Relaxed structures from a DFT study of SiF3CH3 adsorbed on Si-terminated C49-TiSi2(021) (axes a < c < b)

They can include metastable forms and reference structures, such as a clean host or a free molecule. Learned potentials proposed many of the starting structures, and made any amorphous part.

A slab (CF3H3Si61Ti30), relaxed in rev-vdW-DF2 with the first 50 atoms held:
98
Lattice="11.7086 0 0 -1.6479 11.592 0 0 0 27.5" pbc="T T F"
Si 1.822 2.099 6
Si 10.859 4.418 6
Si 8.188 6.736 6
Si 5.517 9.055 6
Si 2.845 11.373 6
Si 8.806 2.053 6.371
Si 6.135 4.371 6.371
Si 3.464 6.689 6.371
Si 0.793 9.008 6.371
Si 9.83 11.326 6.371
Ti 7.108 0.096 7.026
Ti 4.437 2.414 7.026
Ti 1.766 4.732 7.026
Ti -0.906 7.051 7.026
Ti 8.132 9.369 7.026
Ti 11.299 2.226 7.299
Ti 8.627 4.544 7.299
Ti 5.956 6.863 7.299
Ti 3.285 9.181 7.299
Ti 0.614 11.499 7.299
Si 9.6 0.269 7.954
Si 6.929 2.587 7.954
Si 4.258 4.906 7.954
Si 1.586 7.224 7.954
Si -1.085 9.543 7.954
Si 4.876 0.222 8.325
Si 2.205 2.541 8.325
Si -0.466 4.859 8.325
Si 8.571 7.177 8.325
Si 5.9 9.496 8.325
Si 0.732 0.844 9.162
Si 9.77 3.162 9.162
Si 7.098 5.481 9.162
Si 4.427 7.799 9.162
Si 1.756 10.117 9.162
Si 7.717 0.797 9.533
Si 5.045 3.115 9.533
Si 2.374 5.434 9.533
Si -0.297 7.752 9.533
Si 8.74 10.07 9.533
Ti 3.347 1.158 10.188
Ti 0.676 3.477 10.188
Ti 9.713 5.795 10.188
Ti 7.042 8.114 10.188
Ti 4.371 10.432 10.188
Ti 10.209 0.97 10.46
Ti 7.538 3.289 10.46
Ti 4.866 5.607 10.46
Ti 2.195 7.926 10.46
Ti -0.476 10.244 10.46
Si 5.843 1.337 11.135
Si 3.172 3.657 11.136
Si 0.502 5.974 11.137
Si 9.539 8.292 11.136
Si 6.868 10.61 11.135
Si 1.148 1.323 11.516
Si 10.186 3.642 11.516
Si 7.515 5.96 11.516
Si 4.843 8.278 11.515
Si 2.171 10.597 11.514
Si 8.715 1.947 12.327
Si 6.044 4.266 12.327
Si 3.373 6.584 12.325
Si 0.701 8.902 12.325
Si 9.738 11.221 12.327
Si 3.924 1.826 12.811
Si 1.254 4.143 12.815
Si 10.291 6.462 12.815
Si 7.621 8.78 12.813
Si 4.949 11.098 12.809
Ti 11.251 2.171 13.338
Ti 8.58 4.489 13.338
Ti 5.908 6.807 13.337
Ti 3.237 9.127 13.334
Ti 0.565 11.444 13.336
Ti 6.46 2.048 13.612
Ti 3.791 4.367 13.617
Ti 1.12 6.687 13.618
Ti 10.156 9.005 13.617
Ti 7.484 11.321 13.613
Si 4.789 0.125 14.357
Si 2.123 2.445 14.367
Si -0.548 4.765 14.367
Si 8.487 7.083 14.367
Si 5.815 9.398 14.361
Si 8.885 2.144 14.643
Si 6.216 4.463 14.643
Si 3.546 6.784 14.643
Si 0.874 9.102 14.643
Si 9.91 11.419 14.643
H 5.076 11.413 16.957
F 4.168 8.504 17.567
F 2.27 10.214 17.603
C 4.905 11.218 18.026
Si 3.688 9.865 18.246
H 6.188 0.552 18.493
H 5.866 10.949 18.487
F 3.426 9.543 19.782

A slab (CF3H3Si61Ti30), relaxed in rev-vdW-DF2 with the first 50 atoms held:
98
Lattice="11.7086 0 0 -1.6479 11.592 0 0 0 27.5" pbc="T T F"
Si 1.822 2.099 6
Si 10.859 4.418 6
Si 8.188 6.736 6
Si 5.517 9.055 6
Si 2.845 11.373 6
Si 8.806 2.053 6.371
Si 6.135 4.371 6.371
Si 3.464 6.689 6.371
Si 0.793 9.008 6.371
Si 9.83 11.326 6.371
Ti 7.108 0.096 7.026
Ti 4.437 2.414 7.026
Ti 1.766 4.732 7.026
Ti -0.906 7.051 7.026
Ti 8.132 9.369 7.026
Ti 11.299 2.226 7.299
Ti 8.627 4.544 7.299
Ti 5.956 6.863 7.299
Ti 3.285 9.181 7.299
Ti 0.614 11.499 7.299
Si 9.6 0.269 7.954
Si 6.929 2.587 7.954
Si 4.258 4.906 7.954
Si 1.586 7.224 7.954
Si -1.085 9.543 7.954
Si 4.876 0.222 8.325
Si 2.205 2.541 8.325
Si -0.466 4.859 8.325
Si 8.571 7.177 8.325
Si 5.9 9.496 8.325
Si 0.732 0.844 9.162
Si 9.77 3.162 9.162
Si 7.098 5.481 9.162
Si 4.427 7.799 9.162
Si 1.756 10.117 9.162
Si 7.717 0.797 9.533
Si 5.045 3.115 9.533
Si 2.374 5.434 9.533
Si -0.297 7.752 9.533
Si 8.74 10.07 9.533
Ti 3.347 1.158 10.188
Ti 0.676 3.477 10.188
Ti 9.713 5.795 10.188
Ti 7.042 8.114 10.188
Ti 4.371 10.432 10.188
Ti 10.209 0.97 10.46
Ti 7.538 3.289 10.46
Ti 4.866 5.607 10.46
Ti 2.195 7.926 10.46
Ti -0.476 10.244 10.46
Si 5.845 1.337 11.136
Si 3.173 3.655 11.135
Si 0.501 5.974 11.135
Si 9.538 8.293 11.136
Si 6.868 10.611 11.137
Si 1.148 1.323 11.515
Si 10.185 3.642 11.515
Si 7.514 5.96 11.516
Si 4.843 8.279 11.516
Si 2.172 10.597 11.516
Si 8.714 1.947 12.324
Si 6.043 4.266 12.327
Si 3.372 6.584 12.327
Si 0.701 8.902 12.327
Si 9.738 11.22 12.324
Si 3.926 1.824 12.812
Si 1.254 4.143 12.81
Si 10.291 6.462 12.812
Si 7.62 8.78 12.815
Si 4.949 11.098 12.815
Ti 11.251 2.171 13.333
Ti 8.579 4.489 13.336
Ti 5.908 6.808 13.338
Ti 3.237 9.126 13.338
Ti 0.565 11.444 13.336
Ti 6.462 2.049 13.617
Ti 3.789 4.365 13.612
Ti 1.117 6.684 13.613
Ti 10.157 9.004 13.617
Ti 7.486 11.324 13.618
Si 4.793 0.127 14.367
Si 2.12 2.441 14.36
Si -0.553 4.761 14.36
Si 8.489 7.081 14.367
Si 5.818 9.401 14.367
Si 8.888 2.147 14.642
Si 6.215 4.464 14.643
Si 3.543 6.78 14.644
Si 0.874 9.1 14.643
Si 9.911 11.42 14.642
H 1.4 4.292 16.987
F 0.515 1.364 17.578
F 10.313 3.062 17.582
C 1.224 4.084 18.053
Si 0.013 2.721 18.25
H 2.183 3.815 18.516
H 0.85 5.002 18.529
F -0.274 2.395 19.781

A slab (CF3H3Si61Ti30), relaxed in rev-vdW-DF2 with the first 50 atoms held:
98
Lattice="11.7086 0 0 -1.6479 11.592 0 0 0 27.5" pbc="T T F"
Si 1.822 2.099 6
Si 10.859 4.418 6
Si 8.188 6.736 6
Si 5.517 9.055 6
Si 2.845 11.373 6
Si 8.806 2.053 6.371
Si 6.135 4.371 6.371
Si 3.464 6.689 6.371
Si 0.793 9.008 6.371
Si 9.83 11.326 6.371
Ti 7.108 0.096 7.026
Ti 4.437 2.414 7.026
Ti 1.766 4.732 7.026
Ti -0.906 7.051 7.026
Ti 8.132 9.369 7.026
Ti 11.299 2.226 7.299
Ti 8.627 4.544 7.299
Ti 5.956 6.863 7.299
Ti 3.285 9.181 7.299
Ti 0.614 11.499 7.299
Si 9.6 0.269 7.954
Si 6.929 2.587 7.954
Si 4.258 4.906 7.954
Si 1.586 7.224 7.954
Si -1.085 9.543 7.954
Si 4.876 0.222 8.325
Si 2.205 2.541 8.325
Si -0.466 4.859 8.325
Si 8.571 7.177 8.325
Si 5.9 9.496 8.325
Si 0.732 0.844 9.162
Si 9.77 3.162 9.162
Si 7.098 5.481 9.162
Si 4.427 7.799 9.162
Si 1.756 10.117 9.162
Si 7.717 0.797 9.533
Si 5.045 3.115 9.533
Si 2.374 5.434 9.533
Si -0.297 7.752 9.533
Si 8.74 10.07 9.533
Ti 3.347 1.158 10.188
Ti 0.676 3.477 10.188
Ti 9.713 5.795 10.188
Ti 7.042 8.114 10.188
Ti 4.371 10.432 10.188
Ti 10.209 0.97 10.46
Ti 7.538 3.289 10.46
Ti 4.866 5.607 10.46
Ti 2.195 7.926 10.46
Ti -0.476 10.244 10.46
Si 5.844 1.337 11.136
Si 3.173 3.655 11.135
Si 0.501 5.975 11.135
Si 9.538 8.293 11.136
Si 6.867 10.611 11.136
Si 1.148 1.323 11.515
Si 10.185 3.641 11.515
Si 7.514 5.961 11.515
Si 4.844 8.279 11.517
Si 2.173 10.597 11.516
Si 8.715 1.947 12.327
Si 6.045 4.266 12.324
Si 3.373 6.584 12.327
Si 0.702 8.903 12.326
Si 9.739 11.221 12.327
Si 3.927 1.824 12.815
Si 1.253 4.146 12.807
Si 10.291 6.463 12.812
Si 7.62 8.78 12.814
Si 4.948 11.099 12.814
Ti 11.252 2.171 13.336
Ti 8.579 4.489 13.336
Ti 5.907 6.806 13.339
Ti 3.237 9.126 13.338
Ti 0.566 11.444 13.336
Ti 6.461 2.05 13.617
Ti 3.79 4.365 13.614
Ti 1.118 6.686 13.613
Ti 10.156 9.003 13.615
Ti 7.485 11.322 13.615
Si 4.795 0.128 14.37
Si 2.115 2.445 14.353
Si -0.551 4.764 14.361
Si 8.488 7.082 14.367
Si 5.817 9.402 14.367
Si 8.888 2.146 14.643
Si 6.214 4.461 14.641
Si 3.544 6.779 14.644
Si 0.873 9.101 14.643
Si 9.912 11.419 14.643
H 1.173 4.3 16.97
F 4.218 4.187 17.478
F 3.064 1.906 17.714
C 1.43 4.222 18.037
Si 3.059 3.407 18.249
H 0.641 3.649 18.544
H 1.449 5.236 18.46
F 3.494 3.346 19.779

A slab (CF3H3Si61Ti30), relaxed in rev-vdW-DF2 with the first 50 atoms held:
98
Lattice="11.7086 0 0 -1.6479 11.592 0 0 0 27.5" pbc="T T F"
Si 1.822 2.099 6
Si 10.859 4.418 6
Si 8.188 6.736 6
Si 5.517 9.055 6
Si 2.845 11.373 6
Si 8.806 2.053 6.371
Si 6.135 4.371 6.371
Si 3.464 6.689 6.371
Si 0.793 9.008 6.371
Si 9.83 11.326 6.371
Ti 7.108 0.096 7.026
Ti 4.437 2.414 7.026
Ti 1.766 4.732 7.026
Ti -0.906 7.051 7.026
Ti 8.132 9.369 7.026
Ti 11.299 2.226 7.299
Ti 8.627 4.544 7.299
Ti 5.956 6.863 7.299
Ti 3.285 9.181 7.299
Ti 0.614 11.499 7.299
Si 9.6 0.269 7.954
Si 6.929 2.587 7.954
Si 4.258 4.906 7.954
Si 1.586 7.224 7.954
Si -1.085 9.543 7.954
Si 4.876 0.222 8.325
Si 2.205 2.541 8.325
Si -0.466 4.859 8.325
Si 8.571 7.177 8.325
Si 5.9 9.496 8.325
Si 0.732 0.844 9.162
Si 9.77 3.162 9.162
Si 7.098 5.481 9.162
Si 4.427 7.799 9.162
Si 1.756 10.117 9.162
Si 7.717 0.797 9.533
Si 5.045 3.115 9.533
Si 2.374 5.434 9.533
Si -0.297 7.752 9.533
Si 8.74 10.07 9.533
Ti 3.347 1.158 10.188
Ti 0.676 3.477 10.188
Ti 9.713 5.795 10.188
Ti 7.042 8.114 10.188
Ti 4.371 10.432 10.188
Ti 10.209 0.97 10.46
Ti 7.538 3.289 10.46
Ti 4.866 5.607 10.46
Ti 2.195 7.926 10.46
Ti -0.476 10.244 10.46
Si 5.845 1.337 11.136
Si 3.173 3.655 11.135
Si 0.501 5.974 11.135
Si 9.538 8.293 11.136
Si 6.868 10.611 11.137
Si 1.148 1.323 11.515
Si 10.185 3.641 11.514
Si 7.514 5.96 11.516
Si 4.843 8.279 11.516
Si 2.172 10.597 11.516
Si 8.714 1.947 12.324
Si 6.044 4.266 12.326
Si 3.372 6.584 12.327
Si 0.701 8.902 12.326
Si 9.739 11.22 12.324
Si 3.926 1.824 12.812
Si 1.254 4.143 12.81
Si 10.29 6.462 12.812
Si 7.62 8.78 12.815
Si 4.949 11.098 12.815
Ti 11.251 2.171 13.333
Ti 8.579 4.489 13.336
Ti 5.908 6.808 13.338
Ti 3.237 9.126 13.338
Ti 0.565 11.444 13.336
Ti 6.462 2.049 13.617
Ti 3.789 4.365 13.612
Ti 1.117 6.684 13.612
Ti 10.157 9.004 13.617
Ti 7.487 11.324 13.618
Si 4.793 0.127 14.367
Si 2.12 2.441 14.36
Si -0.553 4.761 14.36
Si 8.489 7.081 14.367
Si 5.818 9.402 14.367
Si 8.888 2.147 14.642
Si 6.215 4.464 14.643
Si 3.543 6.78 14.643
Si 0.874 9.1 14.643
Si 9.912 11.42 14.642
H 1.413 4.309 16.98
F 0.544 1.379 17.575
F 10.331 3.065 17.581
C 1.236 4.105 18.046
Si 0.035 2.734 18.247
H 2.196 3.846 18.515
H 0.854 5.022 18.516
F -0.248 2.408 19.778

A slab (CF3H3Si61Ti30), relaxed in rev-vdW-DF2 with the first 50 atoms held:
98
Lattice="11.7086 0 0 -1.6479 11.592 0 0 0 27.5" pbc="T T F"
Si 1.822 2.099 6
Si 10.859 4.418 6
Si 8.188 6.736 6
Si 5.517 9.055 6
Si 2.845 11.373 6
Si 8.806 2.053 6.371
Si 6.135 4.371 6.371
Si 3.464 6.689 6.371
Si 0.793 9.008 6.371
Si 9.83 11.326 6.371
Ti 7.108 0.096 7.026
Ti 4.437 2.414 7.026
Ti 1.766 4.732 7.026
Ti -0.906 7.051 7.026
Ti 8.132 9.369 7.026
Ti 11.299 2.226 7.299
Ti 8.627 4.544 7.299
Ti 5.956 6.863 7.299
Ti 3.285 9.181 7.299
Ti 0.614 11.499 7.299
Si 9.6 0.269 7.954
Si 6.929 2.587 7.954
Si 4.258 4.906 7.954
Si 1.586 7.224 7.954
Si -1.085 9.543 7.954
Si 4.876 0.222 8.325
Si 2.205 2.541 8.325
Si -0.466 4.859 8.325
Si 8.571 7.177 8.325
Si 5.9 9.496 8.325
Si 0.732 0.844 9.162
Si 9.77 3.162 9.162
Si 7.098 5.481 9.162
Si 4.427 7.799 9.162
Si 1.756 10.117 9.162
Si 7.717 0.797 9.533
Si 5.045 3.115 9.533
Si 2.374 5.434 9.533
Si -0.297 7.752 9.533
Si 8.74 10.07 9.533
Ti 3.347 1.158 10.188
Ti 0.676 3.477 10.188
Ti 9.713 5.795 10.188
Ti 7.042 8.114 10.188
Ti 4.371 10.432 10.188
Ti 10.209 0.97 10.46
Ti 7.538 3.289 10.46
Ti 4.866 5.607 10.46
Ti 2.195 7.926 10.46
Ti -0.476 10.244 10.46
Si 5.844 1.337 11.136
Si 3.173 3.655 11.136
Si 0.502 5.973 11.135
Si 9.538 8.293 11.135
Si 6.867 10.611 11.136
Si 1.15 1.323 11.516
Si 10.185 3.641 11.515
Si 7.514 5.96 11.515
Si 4.843 8.279 11.515
Si 2.172 10.597 11.517
Si 8.715 1.947 12.327
Si 6.044 4.266 12.327
Si 3.373 6.584 12.325
Si 0.701 8.902 12.327
Si 9.739 11.221 12.326
Si 3.925 1.825 12.813
Si 1.255 4.142 12.814
Si 10.29 6.464 12.807
Si 7.619 8.781 12.812
Si 4.948 11.098 12.813
Ti 11.251 2.17 13.336
Ti 8.58 4.49 13.336
Ti 5.908 6.808 13.336
Ti 3.236 9.124 13.34
Ti 0.566 11.444 13.338
Ti 6.461 2.048 13.615
Ti 3.789 4.368 13.617
Ti 1.118 6.684 13.614
Ti 10.156 9.004 13.613
Ti 7.484 11.322 13.615
Si 4.794 0.128 14.367
Si 2.124 2.446 14.37
Si -0.556 4.763 14.351
Si 8.486 7.082 14.361
Si 5.817 9.4 14.367
Si 8.889 2.146 14.643
Si 6.217 4.464 14.643
Si 3.543 6.779 14.641
Si 0.872 9.097 14.645
Si 9.91 11.419 14.643
H 10.16 6.51 16.978
F 1.497 6.505 17.476
F 0.434 4.178 17.692
C 10.42 6.424 18.044
Si 0.372 5.672 18.243
H 9.655 5.81 18.539
H 10.397 7.43 18.486
F 0.814 5.613 19.771
